Relaxed surfaces of Nb2O5 (Cmmm)

Miller indices refer to the conventional cell with roughly a = 12.9 Å, b = 3.8 Å, c = 3.9 Å. A slab's termination, or an adsorbate's site, needn't be the most stable one. Unless it was free, the lattice is the bulk crystal's, which may come from another functional.

A (100) slab (4 Nb and 10 O atoms), relaxed in r2SCAN with the first 6 atoms held:
14
Lattice="3.8294 0 0 0 3.8575 0 0 0 26.1603" pbc="T T F"
Nb 1.915 0 11.708
O 1.915 1.929 11.769
O 0 0 12.224
O 1.915 0 13.936
O 0 1.929 14.392
Nb 0 0 14.453
O 0 0 7.553
O 1.915 1.929 7.562
Nb 1.915 0 7.928
O 1.915 0 9.809
O 0 0 16.351
Nb 0 0 18.232
O 1.915 0 18.608
O 0 1.929 18.598

A (110) slab (8 Nb and 20 O atoms), relaxed in r2SCAN with the first 12 atoms held:
28
Lattice="3.8575 0 0 0 6.8202 0 0 0 28.1245" pbc="T T F"
Nb 0 2.846 11.691
O 1.929 2.787 11.674
O 0 4.67 12.225
Nb 0 6.494 12.758
O 1.929 6.552 12.775
O 0 1.812 13.384
O 0 6.452 14.741
O 1.929 1.712 15.349
Nb 0 1.771 15.366
O 0 3.595 15.9
Nb 0 5.419 16.433
O 1.929 5.477 16.451
O 0 1.799 7.497
O 1.929 3.841 7.501
Nb 0 3.657 7.968
O 0 5.649 8.409
Nb 0 0.569 8.999
O 1.929 0.759 9.153
O 0 3.142 9.719
O 0 0.735 11.052
O 0 0.71 17.073
O 0 5.123 18.406
O 1.929 0.686 18.971
Nb 0 0.876 19.125
O 0 2.616 19.716
Nb 0 4.607 20.157
O 1.929 4.424 20.623
O 0 6.466 20.628

A (010) slab (12 Nb and 30 O atoms), relaxed in r2SCAN with the first 14 atoms held:
42
Lattice="3.8575 0 0 0 13.0917 0 0 0 24.3536" pbc="T T F"
O 0 0 11.219
Nb 0 1.9 11.219
O 1.929 1.961 11.219
O 0 4.129 11.219
O 0 8.963 11.219
O 1.929 11.13 11.219
Nb 0 11.191 11.219
O 0 2.417 13.134
Nb 0 4.645 13.134
O 1.929 4.584 13.134
O 0 6.546 13.134
Nb 0 8.446 13.134
O 1.929 8.507 13.134
O 0 10.675 13.134
O 1.929 1.968 6.92
O 1.929 11.124 6.92
O 0 0 7.354
Nb 0 1.953 7.417
O 0 3.951 7.425
O 0 9.141 7.425
Nb 0 11.139 7.417
O 0 6.546 9.099
O 0 2.204 9.241
Nb 0 4.65 9.179
Nb 0 8.442 9.179
O 0 10.887 9.241
O 1.929 4.498 9.332
O 1.929 8.594 9.332
O 1.929 2.048 15.022
O 1.929 11.044 15.022
O 0 4.342 15.113
O 0 8.75 15.113
Nb 0 1.896 15.175
Nb 0 11.196 15.175
O 0 0 15.255
O 0 2.595 16.929
Nb 0 4.593 16.936
Nb 0 8.499 16.936
O 0 10.497 16.929
O 0 6.546 16.999
O 1.929 4.578 17.434
O 1.929 8.513 17.434

A (510) slab (10 Nb and 25 O atoms), relaxed in r2SCAN with the first 15 atoms held:
35
Lattice="3.8575 0 0 0 11.5975 0 0 0 26.6639" pbc="T T F"
O 0 4.228 11.171
O 1.929 11.557 11.713
Nb 0 11.592 11.763
O 0 7.173 12.085
O 0 9.72 12.417
Nb 0 5.301 12.739
O 1.929 5.335 12.79
O 0 1.067 13.332
Nb 0 8.431 13.925
O 1.929 8.396 13.874
O 0 4.012 14.247
O 0 6.558 14.579
Nb 0 2.14 14.901
O 1.929 2.174 14.951
O 0 9.503 15.493
O 1.929 6.446 6.824
Nb 0 6.302 7.455
O 0 4.673 8.163
O 0 7.426 8.824
O 1.929 3.093 9.23
Nb 0 3.153 9.676
O 0 10.346 10.044
O 0 1.504 10.429
O 1.929 8.35 10.449
Nb 0 8.613 10.568
Nb 0 5.119 16.096
O 0 0.63 16.235
O 1.929 5.381 16.215
O 0 3.385 16.62
Nb 0 10.578 16.988
O 1.929 10.639 17.434
O 0 6.306 17.839
O 0 9.058 18.501
Nb 0 7.429 19.209
O 1.929 7.285 19.84
